Relaxed structures from a DFT study of interstitial H in amorphous Ga-Zn oxide (Ga:Zn = 1:1)

They can include metastable forms and reference structures, such as a clean host or a free molecule. Learned potentials proposed many of the starting structures, and made any amorphous part.

A periodic cell (Ga36HO90Zn36, charge -1), relaxed in r2SCAN:
163
Lattice="12.6629 0 0 0 12.6629 0 0 0 12.6629" pbc="T T T"
Ga 1.277 5.226 0.018
O 12.027 12.09 0.066
O 0.923 7.014 0.158
Zn 4.522 5.363 0.342
Ga 0.567 10.7 0.302
O 6.546 1.581 0.421
Ga 3.589 9.984 0.41
Zn 7.627 12.493 0.411
Zn 2.373 0.531 0.473
O 9.252 0.893 0.484
O 3.549 2.031 0.645
H 5.304 3.904 0.573
O 2.288 11.258 0.593
Ga 12.279 7.916 1.057
Ga 10.867 0.43 1.161
O 11.884 1.984 1.256
O 7.995 3.779 1.353
O 0.454 4.188 1.38
O 8.923 6.371 1.42
Ga 7.063 6.285 1.523
Ga 9.583 4.583 1.64
Ga 7.684 9.485 1.561
O 0.356 9.504 1.68
O 7.086 11.197 1.728
O 6.55 8.069 2.018
O 4.179 6.296 2.078
O 3.734 9.259 2.075
O 1.405 0.647 2.207
Zn 6.841 2.547 2.224
Ga 3.811 2.217 2.447
O 11.61 6.925 2.401
Ga 0.655 2.381 2.458
O 9.303 9.194 2.512
Ga 4.831 7.938 2.698
O 10.464 12.216 2.727
O 4.285 0.453 2.93
O 5.186 3.278 2.943
Zn 1.871 9.334 2.894
Zn 12.325 5.207 2.965
Zn 9.85 7.334 3.05
O 2.336 3.083 3.096
O 10.608 4.238 3.063
Zn 6.071 12.204 3.123
O 6.507 5.579 3.155
Ga 4.704 5.003 3.311
Ga 2.571 12.585 3.425
Ga 10.124 10.531 3.479
O 7.294 1.127 3.563
Zn 9.089 0.408 3.892
O 2.489 10.829 3.963
O 12.589 2.512 4.201
O 1.375 8.115 4.311
O 8.945 6.382 4.405
O 4.801 8.201 4.535
Ga 7.609 5.218 4.613
O 11.517 10.057 4.576
O 5.957 10.937 4.557
Zn 10.204 3.257 4.692
O 8.881 11.252 4.664
O 8.134 3.48 4.772
O 0.631 5.279 4.774
O 3.725 5.282 4.807
Zn 4.24 10.18 4.803
Zn 1.598 3.484 4.866
Zn 2.289 6.56 5.043
O 2.262 0.619 5.104
Ga 12.482 8.576 5.124
Ga 6.981 2.093 5.209
Zn 12.343 1.04 5.313
O 10.252 1.312 5.324
O 11.192 7.297 5.36
O 5.311 2.561 5.646
Ga 7.457 10.511 5.551
O 7.692 8.658 5.716
Ga 6.09 7.689 5.798
Zn 1.782 11.446 5.775
Zn 3.803 1.391 5.941
Ga 11.949 5.714 5.977
O 6.572 5.902 6.004
Zn 9.25 7.471 5.956
O 10.763 4.339 6.249
Zn 4.398 4.216 6.273
O 2.636 3.103 6.436
O 0.098 12.174 6.362
O 7.634 0.86 6.455
O 3.262 10.449 6.508
Zn 11.373 10.758 6.46
Ga 9.437 0.63 6.867
O 2.394 7.125 6.926
O 12.577 9.205 6.936
O 4.63 0.119 7.114
O 7.123 10.965 7.301
O 5.345 8.207 7.405
Zn 3.364 8.698 7.359
O 9.989 11.613 7.375
Ga 9.799 4.774 7.746
O 12.181 6.191 7.749
O 9.306 6.594 7.732
Ga 6.367 12.631 7.698
Zn 6.82 5.09 7.849
O 8.261 3.835 7.863
O 5.048 4.331 8.037
O 0.248 2.097 8.058
Ga 1.815 3.028 8.057
Ga 3.745 11.396 8.113
Zn 0.604 0.128 8.152
Ga 12.377 7.96 8.266
Zn 6.538 9.553 8.531
O 9.738 1.315 8.609
Ga 2.22 6.375 8.557
O 1.582 4.671 8.82
O 2.413 12.501 8.799
Zn 5.178 2.633 8.93
O 6.539 1.283 9.019
Zn 5.253 6.927 8.952
O 3.146 9.752 9.006
Zn 8.131 2.352 9.124
O 5.37 11.326 9.144
Zn 11.35 2.288 9.208
O 3.12 2.561 9.324
Ga 9.319 7.541 9.306
Zn 10.243 11.939 9.257
O 10.713 4.296 9.364
O 10.996 8.447 9.414
O 0.944 7.356 9.549
Zn 12.527 5.181 9.577
O 6.897 6.102 9.595
O 8.111 8.851 9.596
O 12.112 12.336 9.587
O 3.637 6.309 9.667
O 5.615 8.555 10.085
Ga 2.868 0.946 10.18
Zn 3.46 4.439 10.277
Ga 4.1 9.412 10.5
O 5.223 3.482 10.791
O 9.393 6.457 10.85
O 10.084 10.836 10.803
Ga 5.611 12.038 10.829
O 8.253 3.487 10.861
Ga 9.702 4.651 10.912
Zn 6.653 4.759 10.96
Ga 11.304 9.507 10.958
Zn 8.277 10.234 11.007
O 4.477 0.8 11.095
Ga 12.439 0.423 11.189
O 11.508 2.014 11.156
Zn 6.902 7.648 11.157
Zn 1.455 8.097 11.252
O 0.411 9.818 11.341
O 7.349 11.883 11.259
O 1.537 0.892 11.425
O 0.14 4.516 11.393
O 4.724 10.686 11.798
O 3.167 8.627 11.887
O 2.943 4.928 12.095
Ga 5.042 2.326 12.257
Zn 8.339 2.469 12.536
Ga 11.94 3.263 12.517
O 6.38 6.153 12.459
Zn 9.409 7.482 12.541
O 11.011 8.461 12.482
O 7.981 8.869 12.462
O 10.35 4.261 12.614

A periodic cell (Ga36HO90Zn36, charge -1), relaxed in HSE06:
163
Lattice="12.6629 0 0 0 12.6629 0 0 0 12.6629" pbc="T T T"
Ga 1.273 5.224 0.022
O 12.032 12.089 0.067
O 0.916 7.008 0.156
Zn 4.519 5.364 0.345
Ga 0.564 10.695 0.3
O 6.549 1.578 0.414
Ga 3.575 9.973 0.404
Zn 7.628 12.491 0.401
Zn 2.384 0.523 0.465
O 9.265 0.871 0.458
O 3.563 2.025 0.63
H 5.328 3.905 0.568
O 2.282 11.247 0.586
Ga 12.279 7.912 1.056
Ga 10.869 0.426 1.159
O 11.889 1.976 1.259
O 8.025 3.742 1.363
O 0.451 4.183 1.377
O 8.914 6.36 1.423
Ga 7.057 6.306 1.528
Ga 9.585 4.58 1.642
Ga 7.69 9.487 1.563
O 0.358 9.497 1.672
O 7.093 11.195 1.725
O 6.55 8.079 2.025
O 4.196 6.301 2.084
O 3.726 9.244 2.061
O 1.424 0.647 2.198
Zn 6.827 2.55 2.218
Ga 3.807 2.221 2.429
O 11.608 6.92 2.393
Ga 0.659 2.366 2.459
O 9.302 9.2 2.513
Ga 4.831 7.945 2.699
O 10.46 12.213 2.724
O 4.29 0.459 2.904
O 5.172 3.287 2.928
Zn 1.865 9.333 2.901
Zn 12.321 5.202 2.965
Zn 9.851 7.332 3.045
O 2.335 3.078 3.08
O 10.602 4.24 3.069
O 6.512 5.571 3.146
Zn 6.077 12.207 3.121
Ga 4.707 5.008 3.313
Ga 2.589 12.586 3.412
Ga 10.122 10.533 3.479
O 7.299 1.135 3.566
Zn 9.089 0.402 3.899
O 2.503 10.833 3.951
O 12.608 2.495 4.195
O 1.361 8.119 4.32
O 8.935 6.396 4.404
O 4.817 8.213 4.53
Ga 7.603 5.234 4.611
O 11.51 10.054 4.575
O 5.96 10.954 4.567
Zn 10.172 3.283 4.708
O 8.879 11.248 4.662
O 8.119 3.496 4.785
O 0.625 5.274 4.782
O 3.731 5.29 4.805
Zn 4.247 10.186 4.808
Zn 1.601 3.473 4.856
O 2.29 0.616 5.085
Zn 2.274 6.555 5.056
Ga 12.47 8.575 5.131
Ga 6.983 2.094 5.207
Zn 12.308 1.039 5.313
O 10.242 1.322 5.33
O 11.188 7.294 5.361
O 5.313 2.557 5.621
Ga 7.455 10.52 5.556
O 7.685 8.671 5.731
Ga 6.09 7.699 5.804
Zn 1.799 11.464 5.758
Zn 3.814 1.387 5.943
Ga 11.946 5.717 5.979
O 6.581 5.921 6.003
Zn 9.24 7.467 5.965
Zn 4.395 4.201 6.265
O 10.76 4.35 6.258
O 2.631 3.097 6.436
O 0.112 12.181 6.359
O 7.638 0.87 6.455
O 3.266 10.459 6.511
Zn 11.388 10.768 6.457
Ga 9.434 0.636 6.873
O 2.391 7.132 6.933
O 12.556 9.195 6.941
O 4.636 0.124 7.125
O 7.127 10.978 7.303
O 5.34 8.209 7.408
Zn 3.36 8.707 7.362
O 10.001 11.626 7.371
O 12.176 6.193 7.746
O 9.31 6.596 7.742
Ga 6.371 12.639 7.698
Ga 9.81 4.783 7.759
Zn 6.827 5.088 7.847
O 8.276 3.847 7.877
O 5.063 4.322 8.021
O 0.255 2.098 8.069
Ga 1.816 3.03 8.056
Ga 3.748 11.401 8.114
Zn 0.606 0.133 8.157
Ga 12.363 7.954 8.27
Zn 6.534 9.553 8.528
O 9.742 1.319 8.607
Ga 2.206 6.371 8.552
O 1.568 4.671 8.802
O 2.422 12.509 8.794
Zn 5.176 2.639 8.938
O 6.546 1.292 9.007
Zn 5.242 6.93 8.962
O 3.145 9.762 9.006
Zn 8.139 2.358 9.125
O 5.367 11.32 9.143
Zn 11.356 2.282 9.218
O 3.112 2.567 9.329
Ga 9.311 7.537 9.315
Zn 10.255 11.943 9.255
O 10.716 4.3 9.374
O 10.99 8.432 9.425
O 0.936 7.353 9.544
Zn 12.53 5.181 9.585
O 6.881 6.099 9.598
O 3.624 6.293 9.65
O 8.102 8.842 9.6
O 12.113 12.354 9.596
O 5.603 8.556 10.091
Ga 2.871 0.948 10.174
Zn 3.456 4.438 10.289
Ga 4.094 9.418 10.496
O 5.222 3.483 10.796
O 10.084 10.82 10.788
Ga 5.603 12.022 10.828
O 8.261 3.49 10.869
Ga 9.706 4.649 10.919
O 9.38 6.45 10.852
Zn 6.659 4.758 10.97
Ga 11.296 9.495 10.963
Zn 8.281 10.224 11.014
O 4.484 0.795 11.077
Ga 12.449 0.426 11.198
O 11.53 2.018 11.166
Zn 6.894 7.647 11.154
Zn 1.444 8.094 11.252
O 0.396 9.812 11.347
O 7.333 11.862 11.262
O 1.548 0.876 11.418
O 0.14 4.517 11.402
O 4.706 10.685 11.797
O 3.157 8.631 11.872
O 2.938 4.93 12.105
Ga 5.051 2.314 12.245
Zn 8.35 2.458 12.543
Ga 11.944 3.266 12.528
O 6.382 6.158 12.468
Zn 9.407 7.473 12.545
O 11.01 8.45 12.484
O 7.982 8.861 12.47
O 10.356 4.265 12.619

A periodic cell (Ga36HO90Zn36, charge -1), relaxed in r2SCAN:
163
Lattice="12.6629 0 0 0 12.6629 0 0 0 12.6629" pbc="T T T"
Zn 4.124 6.539 0.035
Ga 1.266 5.215 0.112
O 12.007 12.077 0.06
O 0.944 7.022 0.229
Ga 0.565 10.718 0.336
O 9.224 0.873 0.408
Ga 3.604 9.953 0.441
Zn 7.584 12.486 0.429
Zn 2.378 0.528 0.482
O 3.573 2.027 0.507
O 2.31 11.233 0.518
O 6.132 1.069 1.043
Ga 10.822 0.429 1.135
Ga 12.291 7.933 1.118
O 11.845 1.982 1.235
O 7.934 3.612 1.163
O 0.405 4.178 1.422
O 8.809 6.305 1.388
Ga 6.938 6.366 1.497
Ga 7.74 9.474 1.541
Ga 9.46 4.498 1.559
O 0.375 9.525 1.724
O 7.169 11.156 1.754
O 6.542 8.139 2.045
O 4.171 6.525 2.054
O 3.74 9.366 2.142
O 1.354 0.619 2.184
Zn 6.849 2.486 2.246
Ga 3.824 2.249 2.313
Ga 0.627 2.372 2.44
O 11.579 6.91 2.41
O 5.142 3.468 2.491
O 9.354 9.16 2.488
O 10.455 12.208 2.706
Ga 4.859 8.079 2.812
Zn 6.025 12.327 2.942
O 4.204 0.563 3.045
O 10.487 4.219 3.01
Zn 12.227 5.165 2.987
Zn 9.802 7.277 3.02
Zn 1.874 9.396 2.974
O 2.333 3.036 3.054
Ga 4.634 5.082 3.148
O 6.462 5.628 3.136
Ga 2.504 0.021 3.489
Ga 10.134 10.518 3.463
O 7.339 1.144 3.618
Zn 9.105 0.396 3.905
O 2.471 10.909 4.021
O 12.581 2.539 4.182
O 8.914 6.4 4.418
O 1.393 8.133 4.36
O 5.953 11.045 4.459
Ga 7.553 5.256 4.598
O 4.795 8.302 4.628
O 11.523 10.06 4.583
Zn 10.15 3.281 4.689
O 3.72 5.279 4.71
O 8.913 11.238 4.668
Zn 1.629 3.487 4.833
O 8.099 3.526 4.76
O 0.628 5.282 4.758
Zn 4.258 10.335 4.853
Zn 2.292 6.549 5.061
Ga 12.479 8.581 5.142
O 2.167 0.678 5.179
Ga 6.984 2.112 5.215
Zn 12.358 1.078 5.328
O 10.252 1.333 5.34
O 5.271 2.602 5.442
O 11.196 7.298 5.385
Ga 7.419 10.551 5.475
O 7.678 8.691 5.706
Ga 6.094 7.711 5.838
Zn 1.749 11.463 5.826
Zn 3.8 1.422 5.914
Zn 9.249 7.502 5.947
Ga 11.977 5.722 5.991
O 6.541 5.915 6.018
Zn 4.434 4.243 6.215
O 10.784 4.35 6.236
O 2.653 3.159 6.445
O 0.053 12.188 6.386
O 7.629 0.902 6.475
Zn 11.345 10.763 6.458
O 3.237 10.437 6.556
Ga 9.435 0.648 6.88
O 12.605 9.216 6.948
O 2.498 7.033 6.982
O 4.591 0.126 7.1
O 7.076 10.988 7.23
Zn 3.373 8.674 7.369
O 9.964 11.62 7.39
O 5.354 8.183 7.457
Ga 9.817 4.786 7.729
O 9.337 6.611 7.723
Ga 6.34 12.657 7.664
O 8.292 3.829 7.798
O 12.263 6.191 7.758
Zn 6.844 5.062 7.857
O 5.07 4.309 8.009
O 0.287 2.119 8.094
Ga 1.87 3.038 8.086
Ga 3.738 11.374 8.138
Zn 0.589 0.144 8.162
Ga 12.473 7.957 8.275
Zn 6.566 9.549 8.488
O 9.736 1.333 8.62
Ga 2.319 6.328 8.641
O 2.391 12.449 8.816
O 1.645 4.649 8.919
O 6.504 1.322 8.974
Zn 5.153 2.682 9.046
Zn 5.272 6.862 8.962
Zn 8.11 2.377 9.104
O 3.147 9.674 9.071
O 5.383 11.262 9.094
Zn 11.349 2.307 9.198
Ga 9.404 7.592 9.271
Zn 10.245 11.924 9.265
O 3.135 2.529 9.389
O 10.747 4.339 9.351
O 11.087 8.442 9.426
O 8.156 8.869 9.524
Zn 12.567 5.158 9.594
O 6.886 6.018 9.644
O 1.033 7.361 9.576
O 12.107 12.329 9.598
O 3.697 6.252 9.823
O 5.682 8.493 10.093
Ga 2.845 0.894 10.194
Ga 4.131 9.248 10.516
Zn 3.43 4.371 10.551
O 8.264 3.603 10.76
O 9.389 6.53 10.834
O 10.115 10.798 10.806
Ga 5.62 11.866 10.805
Ga 9.7 4.721 10.876
O 5.141 3.425 11.033
Zn 6.56 4.709 11.045
Ga 11.355 9.495 10.979
Zn 8.318 10.171 11.017
O 4.46 0.598 11.056
O 11.493 2.026 11.144
Zn 7.02 7.558 11.09
Ga 12.42 0.432 11.195
Zn 1.468 8.069 11.312
O 7.335 11.773 11.291
O 1.518 0.875 11.436
O 0.203 4.499 11.429
O 0.469 9.785 11.389
H 6.868 1.74 11.557
O 4.712 10.54 11.78
O 3.318 8.373 12.018
Ga 5.219 1.909 12.237
Zn 8.249 2.35 12.312
O 2.994 5.059 12.313
Ga 11.907 3.273 12.509
O 6.17 6.207 12.474
O 11.049 8.45 12.504
O 8.009 8.795 12.453
O 10.361 4.337 12.577
Zn 9.463 7.447 12.589

A periodic cell (Ga36HO90Zn36, charge -1), relaxed in HSE06:
163
Lattice="12.6629 0 0 0 12.6629 0 0 0 12.6629" pbc="T T T"
Zn 4.121 6.539 0.049
Ga 1.262 5.21 0.113
O 12.011 12.074 0.062
O 0.935 7.014 0.221
Ga 0.56 10.711 0.335
O 9.232 0.857 0.399
Ga 3.593 9.945 0.438
Zn 7.58 12.485 0.427
Zn 2.388 0.518 0.472
O 3.586 2.019 0.491
O 2.302 11.22 0.516
O 6.152 1.102 1.015
Ga 10.824 0.425 1.135
Ga 12.291 7.926 1.113
O 11.856 1.971 1.235
O 7.952 3.603 1.168
O 0.41 4.17 1.42
O 8.806 6.3 1.389
Ga 6.939 6.374 1.5
Ga 7.74 9.476 1.549
Ga 9.465 4.499 1.559
O 0.378 9.514 1.715
O 7.161 11.154 1.755
O 4.18 6.527 2.061
O 6.545 8.141 2.052
O 3.736 9.348 2.13
O 1.375 0.616 2.176
Zn 6.84 2.498 2.245
Ga 3.828 2.248 2.291
Ga 0.638 2.357 2.438
O 11.578 6.903 2.4
O 5.133 3.473 2.493
O 9.35 9.168 2.494
O 10.453 12.207 2.705
Ga 4.863 8.081 2.812
O 4.215 0.556 3.002
O 2.34 3.026 3.038
O 10.481 4.219 3.014
Zn 12.225 5.157 2.982
Zn 9.805 7.278 3.017
Zn 1.87 9.392 2.979
Zn 6.038 12.322 2.964
O 6.46 5.624 3.129
Ga 4.632 5.084 3.151
Ga 2.527 0.016 3.472
Ga 10.133 10.522 3.466
O 7.343 1.155 3.619
Zn 9.105 0.391 3.911
O 2.487 10.908 4.007
O 12.605 2.52 4.175
O 8.901 6.415 4.414
O 1.378 8.134 4.366
O 5.96 11.054 4.488
Ga 7.544 5.273 4.596
O 4.814 8.31 4.624
O 11.517 10.057 4.582
Zn 10.115 3.308 4.704
O 3.719 5.282 4.708
O 8.911 11.236 4.667
Zn 1.634 3.473 4.822
O 8.079 3.544 4.768
O 0.622 5.274 4.765
Zn 4.264 10.33 4.859
Zn 2.277 6.543 5.071
Ga 12.467 8.579 5.147
O 2.204 0.67 5.156
Ga 6.986 2.114 5.213
Zn 12.317 1.075 5.322
O 10.241 1.345 5.344
O 5.274 2.594 5.435
O 11.192 7.294 5.38
Ga 7.426 10.558 5.495
O 7.676 8.703 5.73
Ga 6.095 7.724 5.848
Zn 1.77 11.482 5.807
Zn 3.813 1.415 5.921
Ga 11.972 5.724 5.99
O 6.549 5.936 6.018
Zn 9.241 7.495 5.955
Zn 4.425 4.225 6.21
O 10.777 4.361 6.243
O 2.648 3.145 6.446
O 0.072 12.197 6.378
O 7.634 0.909 6.471
Zn 11.364 10.775 6.456
O 3.241 10.446 6.56
Ga 9.432 0.655 6.886
O 2.492 7.044 6.985
O 12.584 9.205 6.952
O 4.601 0.125 7.112
O 7.091 11.003 7.247
Zn 3.368 8.684 7.377
O 9.98 11.635 7.383
O 5.348 8.189 7.462
Ga 6.347 0.003 7.663
Ga 9.826 4.795 7.743
O 9.34 6.614 7.735
O 8.306 3.84 7.813
O 12.249 6.196 7.752
Zn 6.849 5.059 7.854
O 5.083 4.3 7.995
O 0.291 2.116 8.103
Ga 1.866 3.037 8.084
Ga 3.739 11.378 8.14
Zn 0.591 0.146 8.165
Ga 12.455 7.952 8.278
Zn 6.561 9.55 8.493
O 9.739 1.337 8.618
Ga 2.297 6.323 8.63
O 2.401 12.464 8.808
O 1.615 4.652 8.883
O 6.511 1.331 8.958
Zn 5.152 2.686 9.048
Zn 5.258 6.867 8.973
Zn 8.118 2.382 9.111
O 3.138 9.684 9.076
O 5.374 11.249 9.1
Zn 11.354 2.301 9.209
Ga 9.393 7.587 9.284
Zn 10.255 11.929 9.261
O 3.126 2.543 9.396
O 10.749 4.343 9.362
O 11.077 8.43 9.435
O 8.143 8.856 9.541
Zn 12.565 5.159 9.603
O 6.872 6.022 9.641
O 1.02 7.356 9.569
O 12.109 12.342 9.604
O 3.677 6.234 9.8
O 5.663 8.492 10.102
Ga 2.848 0.902 10.189
Ga 4.123 9.264 10.515
Zn 3.442 4.373 10.56
O 8.273 3.608 10.77
O 9.381 6.522 10.839
O 10.116 10.785 10.79
Ga 5.612 11.859 10.804
Ga 9.707 4.718 10.886
O 4.468 0.604 11.036
O 5.153 3.43 11.031
Zn 6.575 4.714 11.049
Ga 11.348 9.483 10.982
Zn 8.322 10.168 11.028
Zn 7.008 7.564 11.089
Ga 12.428 0.431 11.202
O 11.512 2.026 11.153
Zn 1.46 8.065 11.306
O 7.318 11.755 11.299
O 1.527 0.858 11.429
O 0.206 4.493 11.435
O 0.455 9.777 11.394
H 6.881 1.725 11.513
O 4.69 10.549 11.781
O 3.311 8.378 12.009
Ga 5.229 1.91 12.218
Zn 8.248 2.342 12.32
O 2.989 5.066 12.315
Ga 11.913 3.27 12.518
O 6.173 6.212 12.483
O 11.047 8.443 12.506
O 8.008 8.795 12.466
O 10.371 4.336 12.583
Zn 9.457 7.447 12.589

A periodic cell (Ga36HO90Zn36, charge -1), relaxed in r2SCAN:
163
Lattice="12.6629 0 0 0 12.6629 0 0 0 12.6629" pbc="T T T"
Zn 4.093 6.557 0.02
Ga 1.281 5.133 0.059
O 12.109 12.03 0.09
O 0.933 6.925 0.179
Ga 0.799 10.703 0.294
O 9.11 0.586 0.513
Zn 2.112 0.685 0.529
O 6.299 1.629 0.459
O 3.394 2.115 0.634
O 2.45 11.443 0.64
Zn 7.786 11.776 0.558
H 5.992 0.677 0.764
Ga 4.225 10.871 0.813
Ga 10.824 0.319 1.135
Ga 12.378 7.932 1.102
O 11.717 1.958 1.243
O 8.067 3.523 1.258
O 5.634 12.004 1.275
O 0.354 4.135 1.378
O 8.901 6.287 1.373
Ga 7.985 9.549 1.364
Ga 7.035 6.459 1.465
Ga 9.541 4.499 1.574
O 0.54 9.502 1.655
O 4.261 6.664 2.026
O 6.709 8.239 1.986
O 3.914 9.566 2.093
O 1.222 0.708 2.273
Zn 6.784 2.676 2.328
Ga 3.659 2.438 2.438
O 5.06 3.578 2.448
O 11.68 6.956 2.442
Ga 0.457 2.435 2.491
O 9.496 9.112 2.481
Ga 5.004 8.244 2.704
O 10.512 12.203 2.763
Zn 2.042 9.416 2.886
O 10.568 4.251 3.026
Zn 12.29 5.22 2.982
Zn 9.877 7.265 3.026
O 2.153 3.159 3.13
Ga 4.707 5.248 3.132
O 6.557 5.642 3.085
O 4.077 0.801 3.216
Zn 5.803 12.429 3.173
Ga 2.4 0.085 3.529
O 7.241 1.163 3.54
Ga 10.173 10.497 3.472
Zn 9.055 0.39 3.845
O 2.486 10.963 4.004
O 12.44 2.541 4.256
O 1.457 8.184 4.306
O 8.989 6.37 4.422
O 5.94 11.021 4.457
Ga 7.612 5.251 4.58
O 4.868 8.317 4.55
O 11.543 10.055 4.61
O 8.859 11.231 4.585
Zn 10.246 3.237 4.67
O 8.11 3.496 4.719
O 3.772 5.353 4.684
O 0.621 5.306 4.787
Zn 1.49 3.483 4.927
Zn 4.239 10.279 4.86
Zn 2.31 6.582 5.017
Ga 12.536 8.58 5.113
O 2.051 0.697 5.235
Ga 6.97 2.117 5.213
Zn 12.316 1.003 5.335
O 10.19 1.278 5.319
O 5.247 2.598 5.387
O 11.233 7.316 5.396
Ga 7.424 10.522 5.464
O 7.701 8.674 5.681
Ga 6.109 7.7 5.803
Zn 1.732 11.429 5.832
Zn 3.758 1.423 5.883
Zn 9.273 7.498 5.944
Ga 11.951 5.725 6.011
O 6.574 5.905 5.987
Zn 4.418 4.248 6.151
O 10.776 4.331 6.242
O 2.631 3.169 6.441
O 0.021 12.127 6.401
O 7.577 0.89 6.467
Zn 11.339 10.69 6.499
O 3.227 10.418 6.554
Ga 9.388 0.583 6.854
O 2.45 7.061 6.938
O 12.628 9.183 6.951
O 4.548 0.141 7.085
O 7.043 10.975 7.199
O 5.36 8.178 7.417
Zn 3.371 8.659 7.414
O 9.915 11.551 7.364
Ga 9.803 4.751 7.735
O 9.34 6.576 7.707
Ga 6.292 12.63 7.679
Zn 6.816 5.065 7.845
O 12.222 6.155 7.795
O 8.264 3.817 7.868
O 5.074 4.251 7.93
Zn 0.577 0.111 8.148
O 0.273 2.085 8.098
Ga 1.847 3.016 8.081
Ga 3.735 11.343 8.151
Ga 12.463 7.937 8.289
Zn 6.559 9.55 8.481
O 9.7 1.263 8.594
Ga 2.275 6.322 8.58
O 2.363 12.398 8.82
Zn 5.123 2.642 8.938
O 1.628 4.631 8.91
O 6.478 1.287 9.025
Zn 5.29 6.926 8.966
Zn 8.097 2.315 9.102
O 3.239 9.674 9.092
O 5.407 11.36 9.071
Zn 11.319 2.22 9.191
Zn 10.213 11.845 9.24
Ga 9.412 7.551 9.265
O 3.122 2.493 9.364
O 10.704 4.221 9.354
O 8.203 8.88 9.412
O 11.091 8.428 9.45
Zn 12.524 5.093 9.587
O 6.869 5.993 9.648
O 1.039 7.352 9.558
O 12.073 12.297 9.568
O 3.709 6.206 9.677
O 5.708 8.551 10.088
Ga 2.798 0.858 10.173
Zn 3.389 4.426 10.443
Ga 4.113 9.22 10.641
O 9.42 6.387 10.759
O 10.138 10.779 10.828
Ga 5.641 11.934 10.797
O 8.187 3.375 10.906
O 5.136 3.465 10.927
Ga 9.623 4.561 10.866
Ga 11.411 9.493 11.003
Zn 8.326 10.114 10.953
O 4.41 0.66 11.09
Zn 6.59 4.711 11.084
Zn 6.988 7.528 11.091
Ga 12.367 0.362 11.182
O 11.392 1.934 11.159
Zn 1.541 8.027 11.308
O 7.364 11.779 11.281
O 1.451 0.919 11.397
O 0.232 4.369 11.384
O 0.549 9.787 11.364
O 4.674 10.622 11.717
O 3.351 8.171 11.912
Ga 4.804 2.164 12.152
O 3.029 4.977 12.286
O 8.122 8.614 12.308
Zn 8.294 2.167 12.504
Ga 11.881 3.212 12.481
O 6.216 6.149 12.489
Zn 9.587 7.314 12.491
O 11.119 8.411 12.492
O 10.366 4.31 12.552
